Relaxed structures from a DFT study of interstitial O at the 1/2⟨110⟩ edge dislocation in Rh (Fm-3m)

They can include metastable forms and reference structures, such as a clean host or a free molecule. Learned potentials proposed many of the starting structures, and made any amorphous part.

The defect in the dipole's cell (ORh744), relaxed in PBEsol with the first 504 atoms held:
745
Lattice="41.6992 0 0 0.0692 26.1953 2.3156 0 0 9.2623" pbc="T T T"
Rh 36.153 1.019 0.745
Rh 14 1.176 0.719
Rh 38.925 1.153 0.724
Rh 0.006 1.285 0.7
Rh 11.214 1.309 0.691
Rh 2.791 1.379 0.671
Rh 5.601 1.407 0.656
Rh 8.422 1.389 0.664
Rh 22.491 7.32 0.716
Rh 25.157 7.276 0.715
Rh 27.825 7.275 0.715
Rh 30.493 7.317 0.715
Rh 19.832 7.403 0.717
Rh 33.156 7.396 0.716
Rh 17.188 7.516 0.725
Rh 35.806 7.503 0.72
Rh 38.43 7.634 0.739
Rh 30.628 0.792 0.788
Rh 33.389 0.894 0.767
Rh 14.578 7.658 0.751
Rh 12.017 7.824 0.811
Rh 41.007 7.792 0.788
Rh 1.848 7.905 0.868
Rh 4.384 7.889 0.949
Rh 9.481 7.899 0.9
Rh 6.939 7.875 0.963
Rh 7.033 3.547 1.344
Rh 12.718 3.399 1.441
Rh 1.308 3.503 1.411
Rh 9.903 3.521 1.391
Rh 4.162 3.551 1.354
Rh 29.216 2.93 1.529
Rh 31.953 3.004 1.519
Rh 34.696 3.109 1.502
Rh 37.447 3.234 1.481
Rh 15.493 3.253 1.474
Rh 40.213 3.371 1.452
Rh 23.859 9.484 1.477
Rh 26.498 9.463 1.474
Rh 29.138 9.481 1.477
Rh 31.776 9.541 1.483
Rh 18.597 9.649 1.496
Rh 34.407 9.638 1.492
Rh 15.987 9.783 1.515
Rh 37.022 9.764 1.509
Rh 13.395 9.936 1.548
Rh 39.62 9.91 1.537
Rh 34.248 16.243 1.51
Rh 36.844 16.389 1.54
Rh 0.509 10.043 1.577
Rh 3.093 10.103 1.615
Rh 5.663 10.103 1.632
Rh 8.229 10.099 1.623
Rh 10.809 10.058 1.59
Rh 39.457 16.518 1.558
Rh 0.388 16.619 1.567
Rh 10.941 16.633 1.568
Rh 3.026 16.684 1.574
Rh 5.665 16.708 1.577
Rh 8.304 16.691 1.575
Rh 5.607 5.671 1.94
Rh 2.731 5.662 2.002
Rh 8.459 5.662 1.965
Rh 11.401 5.601 2.108
Rh 16.992 5.339 2.244
Rh 35.967 5.327 2.25
Rh 14.24 5.472 2.208
Rh 38.702 5.452 2.223
Rh 41.498 5.583 2.156
Rh 30.432 11.698 2.241
Rh 7.062 25.436 2.25
Rh 22.426 5.138 2.272
Rh 25.132 5.09 2.277
Rh 27.836 5.09 2.277
Rh 30.541 5.136 2.273
Rh 19.714 5.225 2.262
Rh 33.25 5.219 2.264
Rh 33.052 11.78 2.257
Rh 35.662 11.901 2.276
Rh 38.263 12.043 2.299
Rh 14.754 12.065 2.305
Rh 12.157 12.201 2.336
Rh 40.862 12.181 2.328
Rh 32.866 18.359 2.256
Rh 35.438 18.519 2.309
Rh 38.056 18.652 2.33
Rh 1.667 18.846 2.336
Rh 40.704 18.763 2.335
Rh 4.334 18.893 2.336
Rh 7.002 18.897 2.336
Rh 9.669 18.858 2.336
Rh 34.92 25 2.33
Rh 37.693 25.135 2.309
Rh 12.598 25.284 2.283
Rh 40.458 25.262 2.287
Rh 1.52 25.368 2.266
Rh 4.286 25.429 2.251
Rh 9.834 25.385 2.261
Rh 1.765 12.274 2.36
Rh 4.365 12.309 2.383
Rh 6.959 12.308 2.386
Rh 9.555 12.281 2.368
Rh 32.139 24.871 2.355
Rh 37.538 1.086 3.05
Rh 12.607 1.247 3.021
Rh 40.314 1.221 3.028
Rh 1.398 1.339 3
Rh 4.191 1.401 2.976
Rh 7.014 1.404 2.972
Rh 9.82 1.358 2.991
Rh 23.824 7.293 3.031
Rh 26.491 7.27 3.03
Rh 29.16 7.291 3.031
Rh 21.16 7.357 3.032
Rh 31.826 7.352 3.031
Rh 34.484 7.447 3.033
Rh 18.507 7.456 3.035
Rh 15.878 7.583 3.05
Rh 37.122 7.566 3.042
Rh 31.704 13.924 3.019
Rh 34.305 14.039 3.05
Rh 32.009 0.839 3.093
Rh 34.77 0.955 3.071
Rh 13.291 7.742 3.093
Rh 39.725 7.71 3.074
Rh 0.58 7.864 3.14
Rh 36.904 14.182 3.078
Rh 39.507 14.319 3.099
Rh 0.423 14.427 3.116
Rh 10.9 14.44 3.12
Rh 3.044 14.491 3.131
Rh 5.663 14.512 3.139
Rh 8.281 14.496 3.134
Rh 36.52 20.767 3.131
Rh 39.245 20.887 3.111
Rh 0.26 20.987 3.099
Rh 11.084 21.003 3.098
Rh 2.967 21.057 3.092
Rh 5.671 21.086 3.089
Rh 8.376 21.067 3.091
Rh 3.115 7.908 3.229
Rh 10.748 7.88 3.169
Rh 33.753 20.635 3.176
Rh 5.66 7.875 3.282
Rh 8.213 7.888 3.255
Rh 2.727 3.541 3.696
Rh 5.598 3.55 3.658
Rh 8.47 3.543 3.677
Rh 11.318 3.47 3.736
Rh 27.847 2.91 3.847
Rh 30.584 2.962 3.841
Rh 33.324 3.054 3.827
Rh 36.07 3.17 3.808
Rh 14.108 3.325 3.774
Rh 38.828 3.302 3.783
Rh 41.604 3.441 3.75
Rh 25.179 9.468 3.791
Rh 27.818 9.467 3.79
Rh 30.457 9.506 3.795
Rh 19.909 9.594 3.805
Rh 33.093 9.586 3.803
Rh 17.29 9.713 3.82
Rh 35.717 9.698 3.815
Rh 38.323 9.835 3.837
Rh 14.689 9.859 3.846
Rh 32.954 16.171 3.806
Rh 35.545 16.317 3.842
Rh 1.567 23.199 3.843
Rh 9.782 23.215 3.841
Rh 4.304 23.256 3.836
Rh 7.043 23.263 3.835
Rh 12.102 10.006 3.884
Rh 40.914 9.983 3.872
Rh 1.802 10.084 3.913
Rh 4.38 10.106 3.942
Rh 6.945 10.101 3.946
Rh 9.517 10.087 3.924
Rh 38.149 16.457 3.866
Rh 40.77 16.573 3.879
Rh 1.706 16.656 3.886
Rh 4.346 16.701 3.892
Rh 6.985 16.704 3.892
Rh 9.623 16.667 3.887
Rh 35.018 22.852 3.903
Rh 37.778 22.985 3.877
Rh 40.526 23.104 3.858
Rh 9.921 5.642 4.338
Rh 4.181 5.672 4.271
Rh 7.027 5.668 4.258
Rh 1.252 5.631 4.398
Rh 15.623 5.404 4.545
Rh 12.839 5.542 4.488
Rh 40.089 5.519 4.515
Rh 23.779 5.109 4.591
Rh 26.484 5.084 4.593
Rh 29.188 5.107 4.591
Rh 21.071 5.178 4.583
Rh 31.895 5.173 4.585
Rh 18.355 5.279 4.57
Rh 34.607 5.27 4.573
Rh 37.33 5.388 4.554
Rh 29.122 11.675 4.55
Rh 31.743 11.733 4.564
Rh 34.359 11.836 4.581
Rh 36.964 11.971 4.602
Rh 13.456 12.138 4.636
Rh 39.562 12.115 4.629
Rh 34.145 18.441 4.602
Rh 36.742 18.589 4.638
Rh 39.378 18.711 4.65
Rh 36.308 25.068 4.635
Rh 39.076 25.2 4.614
Rh 0.14 25.319 4.592
Rh 11.216 25.34 4.587
Rh 2.901 25.405 4.573
Rh 5.673 25.44 4.565
Rh 8.449 25.417 4.569
Rh 0.464 12.235 4.659
Rh 10.856 12.248 4.668
Rh 3.066 12.298 4.689
Rh 5.662 12.311 4.703
Rh 8.256 12.3 4.695
Rh 0.334 18.808 4.651
Rh 11.001 18.823 4.651
Rh 3 18.874 4.652
Rh 5.669 18.9 4.652
Rh 8.336 18.883 4.652
Rh 33.53 24.933 4.658
Rh 0.006 1.285 5.331
Rh 11.214 1.309 5.322
Rh 2.791 1.379 5.302
Rh 5.601 1.407 5.287
Rh 8.422 1.389 5.295
Rh 22.491 7.32 5.347
Rh 25.157 7.276 5.346
Rh 27.825 7.275 5.346
Rh 30.493 7.317 5.347
Rh 19.832 7.403 5.348
Rh 33.156 7.396 5.347
Rh 30.628 0.792 5.419
Rh 33.389 0.894 5.398
Rh 36.153 1.019 5.376
Rh 14 1.176 5.35
Rh 38.925 1.153 5.355
Rh 17.188 7.516 5.356
Rh 35.806 7.503 5.351
Rh 38.43 7.634 5.37
Rh 14.578 7.658 5.382
Rh 12.017 7.824 5.443
Rh 41.007 7.792 5.419
Rh 33.005 13.975 5.351
Rh 35.604 14.11 5.38
Rh 38.204 14.253 5.405
Rh 12.208 14.394 5.427
Rh 40.813 14.378 5.423
Rh 1.733 14.465 5.44
Rh 9.59 14.474 5.443
Rh 37.885 20.829 5.435
Rh 40.603 20.94 5.42
Rh 1.614 21.026 5.41
Rh 9.729 21.04 5.409
Rh 4.32 21.077 5.406
Rh 7.023 21.083 5.405
Rh 1.848 7.905 5.5
Rh 9.481 7.899 5.531
Rh 4.354 14.506 5.452
Rh 6.972 14.509 5.454
Rh 35.145 20.702 5.464
Rh 4.384 7.889 5.58
Rh 6.939 7.875 5.594
Rh 1.308 3.503 6.042
Rh 7.033 3.547 5.975
Rh 9.903 3.521 6.022
Rh 4.162 3.551 5.985
Rh 34.696 3.109 6.133
Rh 37.447 3.234 6.112
Rh 15.493 3.252 6.105
Rh 12.718 3.399 6.072
Rh 40.213 3.371 6.083
Rh 23.859 9.484 6.108
Rh 26.498 9.463 6.105
Rh 29.138 9.481 6.108
Rh 31.776 9.541 6.114
Rh 18.597 9.649 6.127
Rh 34.407 9.638 6.123
Rh 15.987 9.783 6.147
Rh 37.022 9.764 6.14
Rh 34.248 16.243 6.141
Rh 5.673 23.266 6.15
Rh 29.216 2.93 6.161
Rh 31.953 3.004 6.15
Rh 13.395 9.936 6.179
Rh 39.62 9.91 6.169
Rh 0.509 10.043 6.208
Rh 3.093 10.103 6.246
Rh 10.809 10.058 6.221
Rh 36.844 16.389 6.171
Rh 39.457 16.518 6.189
Rh 0.388 16.619 6.198
Rh 10.941 16.633 6.199
Rh 3.026 16.684 6.205
Rh 5.665 16.708 6.208
Rh 8.304 16.691 6.206
Rh 33.633 22.782 6.235
Rh 36.4 22.92 6.205
Rh 39.153 23.047 6.183
Rh 0.198 23.155 6.166
Rh 2.935 23.233 6.154
Rh 8.413 23.245 6.153
Rh 11.152 23.174 6.163
Rh 5.663 10.103 6.263
Rh 8.229 10.099 6.254
Rh 2.731 5.662 6.633
Rh 5.607 5.671 6.571
Rh 8.459 5.662 6.597
Rh 11.401 5.601 6.739
Rh 14.24 5.472 6.839
Rh 41.498 5.583 6.787
Rh 22.426 5.138 6.903
Rh 25.132 5.09 6.908
Rh 27.836 5.09 6.908
Rh 30.541 5.136 6.904
Rh 19.714 5.225 6.893
Rh 33.25 5.219 6.895
Rh 16.992 5.339 6.875
Rh 35.967 5.327 6.881
Rh 38.702 5.452 6.854
Rh 30.432 11.698 6.872
Rh 33.052 11.78 6.888
Rh 35.662 11.901 6.907
Rh 38.263 12.043 6.93
Rh 14.754 12.065 6.936
Rh 32.866 18.359 6.887
Rh 35.438 18.519 6.94
Rh 37.693 25.135 6.94
Rh 12.598 25.284 6.914
Rh 40.458 25.262 6.919
Rh 1.52 25.368 6.897
Rh 4.286 25.429 6.883
Rh 7.062 25.436 6.881
Rh 9.834 25.385 6.892
Rh 12.157 12.201 6.967
Rh 40.862 12.181 6.959
Rh 1.765 12.274 6.991
Rh 4.365 12.309 7.014
Rh 6.959 12.308 7.017
Rh 9.555 12.281 6.999
Rh 38.056 18.652 6.961
Rh 1.667 18.846 6.967
Rh 40.704 18.763 6.967
Rh 4.334 18.893 6.967
Rh 7.002 18.897 6.967
Rh 9.669 18.858 6.967
Rh 32.139 24.871 6.986
Rh 34.92 25 6.961
Rh 1.398 1.339 7.631
Rh 4.191 1.401 7.607
Rh 7.014 1.404 7.603
Rh 9.82 1.358 7.622
Rh 31.704 13.924 7.65
Rh 32.009 0.839 7.724
Rh 34.77 0.955 7.702
Rh 37.538 1.086 7.681
Rh 12.607 1.247 7.652
Rh 40.314 1.221 7.659
Rh 23.824 7.293 7.662
Rh 26.491 7.27 7.661
Rh 29.16 7.291 7.662
Rh 21.16 7.357 7.663
Rh 31.826 7.352 7.662
Rh 34.484 7.447 7.663
Rh 18.507 7.456 7.666
Rh 15.878 7.583 7.681
Rh 37.122 7.566 7.673
Rh 13.291 7.742 7.723
Rh 39.725 7.71 7.705
Rh 34.305 14.039 7.682
Rh 36.904 14.182 7.709
Rh 39.507 14.319 7.73
Rh 0.423 14.427 7.747
Rh 39.245 20.887 7.742
Rh 0.26 20.987 7.73
Rh 11.084 21.003 7.729
Rh 2.967 21.057 7.723
Rh 5.671 21.086 7.721
Rh 8.376 21.067 7.722
Rh 0.58 7.864 7.771
Rh 10.748 7.88 7.8
Rh 10.9 14.44 7.751
Rh 3.044 14.491 7.762
Rh 5.663 14.512 7.77
Rh 8.281 14.496 7.765
Rh 33.753 20.635 7.808
Rh 36.52 20.767 7.763
Rh 3.115 7.909 7.86
Rh 5.66 7.875 7.913
Rh 8.213 7.888 7.885
Rh 2.727 3.541 8.327
Rh 5.598 3.55 8.288
Rh 8.47 3.543 8.308
Rh 36.07 3.17 8.439
Rh 14.108 3.325 8.405
Rh 38.828 3.302 8.414
Rh 41.604 3.441 8.381
Rh 11.318 3.469 8.366
Rh 25.179 9.468 8.421
Rh 27.818 9.467 8.421
Rh 30.457 9.506 8.426
Rh 19.909 9.594 8.436
Rh 33.093 9.586 8.434
Rh 35.717 9.698 8.446
Rh 32.954 16.171 8.437
Rh 27.847 2.91 8.478
Rh 30.584 2.962 8.472
Rh 33.324 3.054 8.457
Rh 17.29 9.713 8.451
Rh 38.323 9.835 8.468
Rh 14.689 9.859 8.477
Rh 12.102 10.006 8.515
Rh 40.914 9.983 8.503
Rh 1.802 10.084 8.544
Rh 35.545 16.317 8.473
Rh 38.149 16.457 8.497
Rh 40.77 16.573 8.51
Rh 1.706 16.656 8.517
Rh 4.346 16.701 8.523
Rh 6.985 16.704 8.523
Rh 9.623 16.667 8.518
Rh 35.018 22.852 8.534
Rh 37.778 22.985 8.508
Rh 40.526 23.104 8.489
Rh 1.567 23.199 8.474
Rh 9.782 23.215 8.472
Rh 4.304 23.256 8.467
Rh 7.043 23.263 8.466
Rh 4.38 10.106 8.573
Rh 6.945 10.101 8.577
Rh 9.517 10.087 8.555
Rh 4.181 5.672 8.902
Rh 7.027 5.668 8.889
Rh 1.251 5.631 9.029
Rh 9.921 5.642 8.969
Rh 12.839 5.542 9.119
Rh 40.089 5.519 9.145
Rh 23.779 5.109 9.221
Rh 26.484 5.084 9.224
Rh 29.188 5.107 9.222
Rh 21.071 5.178 9.214
Rh 31.895 5.173 9.216
Rh 18.355 5.279 9.201
Rh 34.607 5.27 9.204
Rh 15.623 5.404 9.176
Rh 37.33 5.388 9.185
Rh 29.122 11.675 9.181
Rh 31.743 11.733 9.195
Rh 34.359 11.836 9.212
Rh 36.964 11.971 9.233
Rh 34.145 18.441 9.233
Rh 39.076 25.2 9.245
Rh 0.14 25.319 9.223
Rh 11.216 25.34 9.218
Rh 2.901 25.405 9.204
Rh 5.673 25.44 9.196
Rh 8.449 25.417 9.2
Rh 13.456 12.138 9.266
Rh 39.562 12.115 9.259
Rh 0.464 12.235 9.29
Rh 10.856 12.248 9.299
Rh 3.066 12.298 9.32
Rh 5.662 12.311 9.334
Rh 8.256 12.3 9.326
Rh 36.742 18.589 9.269
Rh 39.378 18.711 9.28
Rh 0.334 18.808 9.282
Rh 11.001 18.823 9.282
Rh 3 18.874 9.282
Rh 5.669 18.9 9.283
Rh 8.336 18.883 9.282
Rh 33.53 24.933 9.288
Rh 36.308 25.068 9.266
Rh 33.005 13.975 9.982
Rh 35.604 14.11 10.011
Rh 38.204 14.253 10.035
Rh 1.614 21.026 10.041
Rh 9.729 21.04 10.04
Rh 4.32 21.078 10.036
Rh 7.023 21.083 10.036
Rh 12.208 14.394 10.057
Rh 40.813 14.378 10.054
Rh 1.733 14.465 10.071
Rh 4.354 14.506 10.083
Rh 6.972 14.509 10.085
Rh 9.59 14.474 10.074
Rh 35.145 20.702 10.095
Rh 37.885 20.829 10.066
Rh 40.603 20.94 10.051
Rh 36.4 22.92 10.836
Rh 39.153 23.047 10.813
Rh 0.198 23.155 10.796
Rh 2.935 23.233 10.785
Rh 8.413 23.245 10.784
Rh 11.152 23.174 10.794
Rh 5.673 23.266 10.781
Rh 33.633 22.782 10.866
Rh 16.774 1.042 0.736
Rh 25.079 0.726 0.791
Rh 27.86 0.737 0.797
Rh 22.314 0.791 0.775
Rh 19.547 0.907 0.753
Rh 23.958 16.053 1.445
Rh 26.522 16.053 1.429
Rh 29.086 16.058 1.439
Rh 23.74 2.928 1.523
Rh 26.476 2.9 1.529
Rh 21.001 3.008 1.51
Rh 18.252 3.123 1.494
Rh 21.223 9.545 1.486
Rh 21.372 16.126 1.486
Rh 31.665 16.114 1.471
Rh 18.784 16.262 1.522
Rh 16.186 16.409 1.545
Rh 13.572 16.534 1.559
Rh 25.262 18.276 2.119
Rh 27.805 18.272 2.114
Rh 22.575 11.699 2.248
Rh 25.196 11.657 2.233
Rh 27.814 11.656 2.231
Rh 22.741 18.25 2.189
Rh 30.335 18.257 2.181
Rh 19.958 11.788 2.262
Rh 17.35 11.914 2.28
Rh 20.186 18.39 2.268
Rh 17.598 18.541 2.312
Rh 14.976 18.669 2.329
Rh 12.329 18.777 2.334
Rh 20.921 24.888 2.331
Rh 18.128 25.027 2.316
Rh 15.356 25.161 2.301
Rh 23.712 24.765 2.36
Rh 26.543 24.758 2.387
Rh 29.359 24.789 2.383
Rh 15.386 1.111 3.044
Rh 26.512 13.848 2.985
Rh 21.31 13.93 3.028
Rh 23.915 13.862 3
Rh 29.105 13.863 2.994
Rh 21.955 20.597 2.982
Rh 23.695 0.75 3.098
Rh 26.467 0.723 3.109
Rh 20.932 0.844 3.077
Rh 29.247 0.76 3.109
Rh 18.159 0.976 3.062
Rh 18.709 14.042 3.053
Rh 16.118 14.204 3.082
Rh 13.514 14.337 3.102
Rh 19.184 20.656 3.124
Rh 16.477 20.79 3.121
Rh 13.778 20.905 3.103
Rh 30.881 20.53 3.303
Rh 25.168 20.493 3.416
Rh 28.006 20.495 3.419
Rh 25.243 16.039 3.747
Rh 27.804 16.054 3.747
Rh 25.108 2.908 3.843
Rh 22.371 2.964 3.832
Rh 19.628 3.062 3.818
Rh 16.873 3.188 3.8
Rh 22.54 9.508 3.798
Rh 22.663 16.064 3.776
Rh 30.374 16.076 3.769
Rh 20.076 16.189 3.819
Rh 17.488 16.335 3.848
Rh 14.882 16.475 3.869
Rh 12.258 16.587 3.879
Rh 32.243 22.715 3.937
Rh 20.785 22.763 3.919
Rh 18.007 22.883 3.883
Rh 15.253 23.011 3.87
Rh 12.515 23.126 3.854
Rh 23.641 22.581 3.954
Rh 26.566 22.617 4.015
Rh 29.427 22.633 3.994
Rh 26.54 18.288 4.419
Rh 26.505 11.652 4.546
Rh 24.028 18.207 4.475
Rh 29.075 18.254 4.459
Rh 31.602 18.294 4.537
Rh 21.265 11.738 4.569
Rh 23.885 11.672 4.554
Rh 18.653 11.848 4.587
Rh 16.053 11.991 4.608
Rh 21.468 18.244 4.569
Rh 18.886 18.46 4.608
Rh 16.289 18.61 4.641
Rh 13.653 18.725 4.648
Rh 19.512 24.964 4.643
Rh 16.739 25.096 4.624
Rh 13.974 25.226 4.608
Rh 25.123 24.747 4.695
Rh 22.324 24.807 4.665
Rh 27.958 24.769 4.702
Rh 30.754 24.825 4.686
O 22.199 20.078 4.839
Rh 25.216 13.847 5.306
Rh 22.614 13.883 5.329
Rh 27.808 13.852 5.303
Rh 30.406 13.886 5.321
Rh 25.081 0.73 5.422
Rh 27.865 0.742 5.429
Rh 22.313 0.796 5.398
Rh 19.55 0.904 5.383
Rh 16.77 1.046 5.37
Rh 20.01 13.985 5.357
Rh 17.418 14.131 5.385
Rh 14.818 14.273 5.407
Rh 17.822 20.724 5.434
Rh 15.112 20.849 5.424
Rh 12.423 20.957 5.416
Rh 20.466 20.638 5.545
Rh 32.348 20.575 5.539
Rh 26.586 20.497 5.748
Rh 29.435 20.503 5.691
Rh 23.882 20.473 5.81
Rh 21 3.009 6.141
Rh 18.253 3.122 6.125
Rh 21.223 9.546 6.117
Rh 23.952 16.044 6.08
Rh 21.364 16.107 6.121
Rh 26.52 16.051 6.06
Rh 29.086 16.057 6.07
Rh 31.665 16.114 6.103
Rh 23.739 2.928 6.155
Rh 26.476 2.902 6.16
Rh 18.781 16.265 6.153
Rh 16.185 16.408 6.176
Rh 13.571 16.534 6.19
Rh 19.361 22.829 6.221
Rh 16.62 22.948 6.192
Rh 13.884 23.071 6.177
Rh 22.243 22.646 6.265
Rh 25.169 22.641 6.341
Rh 28.001 22.623 6.325
Rh 30.844 22.66 6.279
Rh 27.807 18.271 6.744
Rh 25.268 18.268 6.763
Rh 30.336 18.257 6.812
Rh 22.574 11.699 6.878
Rh 25.195 11.658 6.865
Rh 27.814 11.658 6.863
Rh 19.958 11.79 6.894
Rh 17.352 11.919 6.912
Rh 22.731 18.224 6.858
Rh 20.18 18.377 6.925
Rh 17.597 18.541 6.947
Rh 15.357 25.162 6.933
Rh 14.973 18.669 6.96
Rh 12.329 18.777 6.966
Rh 23.726 24.772 6.996
Rh 26.56 24.772 7.025
Rh 29.36 24.79 7.012
Rh 20.922 24.874 6.959
Rh 18.122 25.032 6.952
Rh 26.512 13.849 7.617
Rh 23.917 13.86 7.632
Rh 29.105 13.864 7.625
Rh 23.696 0.749 7.73
Rh 26.471 0.726 7.743
Rh 20.932 0.845 7.708
Rh 29.249 0.762 7.742
Rh 18.162 0.973 7.691
Rh 15.385 1.111 7.676
Rh 21.314 13.93 7.66
Rh 18.715 14.058 7.689
Rh 16.119 14.202 7.712
Rh 13.515 14.338 7.733
Rh 16.477 20.789 7.746
Rh 13.782 20.906 7.737
Rh 19.173 20.657 7.766
Rh 22.127 20.528 7.92
Rh 30.883 20.53 7.934
Rh 27.992 20.494 8.048
Rh 25.193 20.497 8.084
Rh 19.628 3.062 8.449
Rh 16.874 3.187 8.431
Rh 22.541 9.508 8.429
Rh 22.661 16.069 8.417
Rh 25.237 16.051 8.384
Rh 27.801 16.055 8.377
Rh 30.373 16.076 8.401
Rh 25.107 2.906 8.473
Rh 22.371 2.962 8.465
Rh 20.076 16.187 8.454
Rh 17.486 16.338 8.481
Rh 14.881 16.474 8.5
Rh 12.258 16.588 8.511
Rh 20.783 22.724 8.521
Rh 18.001 22.887 8.525
Rh 15.254 23.012 8.502
Rh 12.515 23.125 8.485
Rh 23.66 22.606 8.591
Rh 29.424 22.631 8.623
Rh 32.243 22.715 8.569
Rh 26.583 22.629 8.659
Rh 23.992 18.262 9.094
Rh 26.533 18.279 9.058
Rh 29.071 18.255 9.089
Rh 21.265 11.738 9.202
Rh 23.884 11.672 9.187
Rh 26.504 11.653 9.178
Rh 18.654 11.851 9.217
Rh 16.053 11.992 9.238
Rh 21.459 18.307 9.19
Rh 31.599 18.293 9.167
Rh 18.897 18.473 9.248
Rh 13.974 25.226 9.239
Rh 16.288 18.606 9.271
Rh 13.655 18.727 9.28
Rh 22.319 24.825 9.282
Rh 25.129 24.755 9.328
Rh 27.964 24.774 9.339
Rh 30.753 24.824 9.317
Rh 19.526 24.952 9.27
Rh 16.739 25.097 9.258
Rh 25.215 13.849 9.937
Rh 27.808 13.853 9.934
Rh 22.615 13.891 9.959
Rh 30.405 13.886 9.952
Rh 20.014 13.989 9.992
Rh 17.417 14.131 10.016
Rh 14.818 14.273 10.039
Rh 12.428 20.957 10.047
Rh 20.554 20.581 10.06
Rh 17.839 20.729 10.071
Rh 15.136 20.85 10.058
Rh 32.342 20.574 10.172
Rh 23.695 20.511 10.319
Rh 29.422 20.502 10.32
Rh 26.575 20.492 10.385
Rh 22.2 22.68 10.829
Rh 19.398 22.814 10.844
Rh 16.627 22.949 10.826
Rh 13.885 23.069 10.807
Rh 30.84 22.659 10.909
Rh 25.123 22.607 10.958
Rh 27.999 22.621 10.961
